Relaxed structures: Fm-3m Ag(111) on R-3c Ba3W2O9(11-23)

17 cells of Ag(111) on 1 of Ba3W2O9(11-23), with [2-31] along [01-1-1]; the film is strained by +0.2% and −2.7% in the plane and +1.1% along its normal. The learned potential PET-MAD placed the film on the substrate, for up to three pairs of terminations. DFT then relaxed up to 6 Å on each side of the interface, with the rest of the substrate held and the rest of the film rigid, and the same atoms of each slab alone.

The interface (Ag85Ba36O108W24), relaxed in r2SCAN+rVV10:
253
Lattice="7.4355 0 0 -0.5753 16.0933 0 0 0 46.08" pbc="T T F"
O 3.877 14.626 6.518
O 1.088 14.012 7.389
W 2.544 15.011 7.62
O 2.795 0.661 7.735
O 3.672 3.433 7.799
O 4.86 6.156 7.993
Ba 5.936 13.717 8.058
O -0.318 11.528 8.218
O 4.727 10.418 8.616
Ba 1.237 2.838 8.928
W 4.267 4.713 8.872
O 0.395 9.067 8.944
O 7.195 0.211 9
O 2.369 5.433 9.102
Ba 3.358 8.235 9.182
O 3.258 14.51 9.192
W 6.401 10.197 9.337
O 5.875 3.955 9.386
Ba 1.838 12.053 9.55
Ba 4.689 1.318 9.687
Ba 7 6.663 9.722
O 5.688 8.723 10.398
O 3.372 3.56 10.522
O 0.39 14.213 10.525
O 2.017 0.727 10.636
O 4.351 5.903 10.649
W -0.159 15.944 10.65
O 6.909 11.175 10.792
O 0.88 4.427 11.159
W 2.47 5.317 11.168
O 1.944 7.062 11.238
O 6.988 1.618 11.335
O 2.905 9.931 11.264
O 4.106 12.485 11.342
O 5.44 15.367 11.304
Ba 5.589 3.981 12.291
O 4.508 1.24 12.386
W 3.611 11.142 12.43
O 6.708 6.639 12.473
Ba 0.4 9.363 12.453
O 1.713 11.994 12.539
Ba 2.697 14.683 12.454
Ba 6.447 13.122 12.785
O 0.011 15.846 12.751
W 6.114 0.565 12.907
Ba 1.824 2.372 12.935
O 3.057 5.018 12.858
Ba 4.181 7.733 12.979
O 5.177 10.406 12.958
O 6.742 1.835 14.033
O 2.722 10.131 14.022
O 3.723 12.479 14.022
O 5.044 15.319 14.024
O 0.4 4.629 14.132
W -0.087 6.376 14.147
O 1.504 7.246 14.123
O 0.222 11.036 14.63
W 1.813 11.905 14.607
O 1.326 13.652 14.621
O 2.994 0.354 14.72
O 4.117 2.962 14.729
O 5.439 5.803 14.731
O 6.44 8.151 14.731
W 3.63 1.622 15.85
Ba 2.722 5.148 15.807
O 3.939 7.838 15.776
Ba 4.986 10.553 15.774
Ba -0.118 15.929 15.807
O 1.721 2.436 15.937
O 6.137 13.223 15.875
O 0.005 6.337 16.222
W 5.531 7.151 16.309
O 2.449 11.643 16.285
O 5.222 0.935 16.384
Ba 6.439 3.625 16.352
Ba 1.269 8.937 16.352
Ba 3.6 14.313 16.386
O 2.722 0.622 17.428
O 3.723 2.97 17.428
O 5.044 5.811 17.43
O 6.167 8.419 17.439
O -0.176 11.214 17.538
O 0.929 13.831 17.529
W 6.773 12.961 17.553
O 0.222 1.527 18.036
W 1.813 2.397 18.012
O 1.326 4.144 18.027
O 2.419 6.938 18.126
O 3.542 9.547 18.135
O 4.863 12.387 18.137
O 5.864 14.736 18.137
Ba 4.986 1.044 19.18
Ba -0.118 6.42 19.213
Ba 2.147 11.733 19.213
O 3.364 14.422 19.182
O 6.137 3.715 19.281
W 3.055 8.206 19.256
O 1.145 9.021 19.343
O 6.865 12.921 19.628
O 2.449 2.134 19.691
W 4.956 13.736 19.715
Ba 3.6 4.805 19.791
O 4.647 7.519 19.79
Ba 5.864 10.209 19.758
Ba 0.693 15.522 19.758
O 2.147 7.206 20.834
O 3.148 9.555 20.834
O 4.469 12.395 20.836
O 5.592 15.004 20.845
O 7.26 1.705 20.944
O 0.929 4.322 20.935
W 6.773 3.452 20.959
O 7.082 8.111 21.442
W 1.238 8.981 21.419
O 0.751 10.728 21.433
O 3.542 0.038 21.541
O 4.863 2.879 21.543
O 5.864 5.227 21.543
O 1.844 13.523 21.532
Ba 2.15 2.201 22.638
O 3.39 4.96 22.616
Ba 4.433 7.633 22.574
Ba 6.755 12.983 22.605
W 2.506 14.779 22.645
O 5.528 10.319 22.696
O 0.569 15.568 22.749
O 6.859 3.412 23.035
Ba 5.895 0.702 23.135
W 4.962 4.224 23.145
O 1.865 8.698 23.098
Ba 0.709 5.995 23.184
Ba 2.984 11.362 23.245
O 4.096 14.079 23.159
O 1.607 13.732 24.208
O 2.583 16.09 24.215
O 4.442 2.907 24.258
O 5.612 5.489 24.275
O 6.639 8.312 24.347
W 6.129 10.056 24.383
O 0.285 10.927 24.395
W 0.689 15.481 24.816
O 0.779 1.135 24.871
O 1.834 4.065 24.893
O 4.238 9.459 24.941
O 6.54 14.602 24.862
O 5.217 11.8 25.011
O 2.956 6.745 25.502
O 5.501 0.726 25.855
Ba 3.84 14.027 25.859
Ba 1.501 8.753 26.012
O 2.718 11.418 26.112
Ba 6.603 3.737 26.253
W 2.243 5.161 26.253
O 0.564 6.137 26.269
Ba 5.295 7.228 26.538
O 6.219 9.958 26.462
O 1.355 15.209 26.476
W 4.329 10.694 26.635
Ba 2.811 1.866 26.675
Ba -0.01 12.556 26.692
O 3.972 4.682 26.771
W 6.171 0.452 27.476
O 0.123 1.561 27.637
O 1.534 4.101 27.615
O 3.746 9.314 27.627
O 5.874 14.792 27.616
O 4.89 12.016 27.715
O 4.705 1.039 28.347
Ag 1.651 3.495 29.981
Ag 3.79 5.386 30.009
Ag 1.111 6.33 30.002
Ag 3.231 8.173 30.032
Ag 0.57 9.123 30.039
Ag 6.426 4.444 30.147
Ag 5.908 7.238 30.121
Ag 5.375 10.04 30.148
Ag 2.66 11 30.102
Ag 4.797 12.86 30.082
Ag 2.132 13.83 30.094
Ag -0.498 14.777 30.146
Ag 2.18 0.584 30.217
Ag 4.3 2.588 30.228
Ag 0.05 11.938 30.169
Ag 7.008 1.576 30.28
Ag 4.255 15.672 30.31
Ag 2.123 5.019 32.425
Ag 0.522 0.247 32.544
Ag 2.631 2.192 32.483
Ag 0.005 3.151 32.515
Ag 4.775 4.09 32.52
Ag 6.917 5.97 32.516
Ag 4.237 6.905 32.476
Ag 1.592 7.838 32.463
Ag 6.367 8.783 32.512
Ag 3.701 9.725 32.467
Ag 1.049 10.648 32.518
Ag 5.815 11.616 32.499
Ag 3.165 12.553 32.484
Ag 0.506 13.499 32.527
Ag 5.288 14.424 32.522
Ag 5.304 1.229 32.551
Ag 2.609 15.396 32.552
Ag 3.671 0.871 34.878
Ag 1.013 1.817 34.878
Ag 5.791 2.764 34.878
Ag 3.133 3.711 34.878
Ag 0.475 4.657 34.878
Ag 5.252 5.604 34.878
Ag 2.594 6.551 34.878
Ag -0.064 7.497 34.878
Ag 4.713 8.444 34.878
Ag 2.055 9.391 34.878
Ag 6.832 10.337 34.878
Ag 4.174 11.284 34.878
Ag 1.516 12.231 34.878
Ag 6.293 13.177 34.878
Ag 3.635 14.124 34.878
Ag 0.977 15.07 34.878
Ag 5.754 16.017 34.878
Ag 2.052 0.543 37.247
Ag 6.829 1.49 37.247
Ag 4.171 2.437 37.247
Ag 1.513 3.383 37.247
Ag 6.29 4.33 37.247
Ag 3.632 5.277 37.247
Ag 0.974 6.223 37.247
Ag 5.752 7.17 37.247
Ag 3.093 8.117 37.247
Ag 0.435 9.063 37.247
Ag 5.213 10.01 37.247
Ag 2.554 10.957 37.247
Ag -0.104 11.903 37.247
Ag 4.674 12.85 37.247
Ag 2.016 13.796 37.247
Ag 6.793 14.743 37.247
Ag 4.135 15.69 37.247
Ag 0.441 0.216 39.641
Ag 5.218 1.163 39.641
Ag 2.56 2.11 39.641
Ag -0.098 3.056 39.641
Ag 4.679 4.003 39.641
Ag 2.021 4.949 39.641
Ag 6.798 5.896 39.641
Ag 4.14 6.843 39.641
Ag 1.482 7.789 39.641
Ag 6.259 8.736 39.641
Ag 3.601 9.683 39.641
Ag 0.943 10.629 39.641
Ag 5.721 11.576 39.641
Ag 3.062 12.523 39.641
Ag 0.404 13.469 39.641
Ag 5.182 14.416 39.641
Ag 2.523 15.363 39.641

The strained slab of Fm-3m Ag(111) alone (Ag85), relaxed in r2SCAN+rVV10:
85
Lattice="7.4355 0 0 -0.5753 16.0933 0 0 0 23.04" pbc="T T F"
Ag 2.163 0.579 6.757
Ag 6.941 1.526 6.76
Ag 4.282 2.472 6.759
Ag 1.623 3.419 6.758
Ag 6.4 4.366 6.759
Ag 3.742 5.313 6.759
Ag 1.083 6.26 6.758
Ag 5.861 7.207 6.759
Ag 3.203 8.154 6.759
Ag 0.545 9.1 6.759
Ag 5.323 10.047 6.758
Ag 2.665 10.993 6.758
Ag 0.006 11.94 6.758
Ag 4.785 12.886 6.758
Ag 2.126 13.833 6.758
Ag 6.904 14.779 6.758
Ag 4.246 15.726 6.759
Ag 0.541 0.249 9.149
Ag 2.66 2.143 9.149
Ag 0.003 3.09 9.149
Ag 4.78 4.037 9.15
Ag 2.123 4.983 9.149
Ag 6.901 5.93 9.149
Ag 4.243 6.877 9.15
Ag 1.584 7.823 9.149
Ag 6.362 8.77 9.15
Ag 3.704 9.717 9.149
Ag 1.046 10.663 9.149
Ag 5.823 11.61 9.15
Ag 3.165 12.556 9.149
Ag 0.506 13.503 9.149
Ag 5.283 14.449 9.149
Ag 2.624 15.396 9.149
Ag 5.318 1.197 9.151
Ag 3.689 0.863 11.52
Ag 1.031 1.809 11.52
Ag 5.808 2.756 11.52
Ag 3.15 3.703 11.52
Ag 0.492 4.649 11.52
Ag 5.27 5.596 11.52
Ag 2.611 6.543 11.52
Ag -0.047 7.489 11.52
Ag 4.731 8.436 11.52
Ag 2.072 9.383 11.52
Ag 6.85 10.329 11.52
Ag 4.192 11.276 11.52
Ag 1.534 12.223 11.52
Ag 6.311 13.169 11.52
Ag 3.653 14.116 11.52
Ag 0.995 15.062 11.52
Ag 5.772 16.009 11.52
Ag 2.07 0.535 13.889
Ag 6.847 1.482 13.889
Ag 4.189 2.429 13.889
Ag 1.531 3.375 13.889
Ag 6.308 4.322 13.889
Ag 3.65 5.269 13.889
Ag 0.992 6.215 13.889
Ag 5.769 7.162 13.889
Ag 3.111 8.109 13.889
Ag 0.453 9.055 13.889
Ag 5.23 10.002 13.889
Ag 2.572 10.949 13.889
Ag -0.086 11.895 13.889
Ag 4.691 12.842 13.889
Ag 2.033 13.788 13.889
Ag 6.811 14.735 13.889
Ag 4.152 15.682 13.889
Ag 0.458 0.208 16.283
Ag 5.236 1.155 16.283
Ag 2.577 2.102 16.283
Ag -0.081 3.048 16.283
Ag 4.697 3.995 16.283
Ag 2.039 4.941 16.283
Ag 6.816 5.888 16.283
Ag 4.158 6.835 16.283
Ag 1.5 7.781 16.283
Ag 6.277 8.728 16.283
Ag 3.619 9.675 16.283
Ag 0.961 10.621 16.283
Ag 5.738 11.568 16.283
Ag 3.08 12.515 16.283
Ag 0.422 13.461 16.283
Ag 5.199 14.408 16.283
Ag 2.541 15.355 16.283
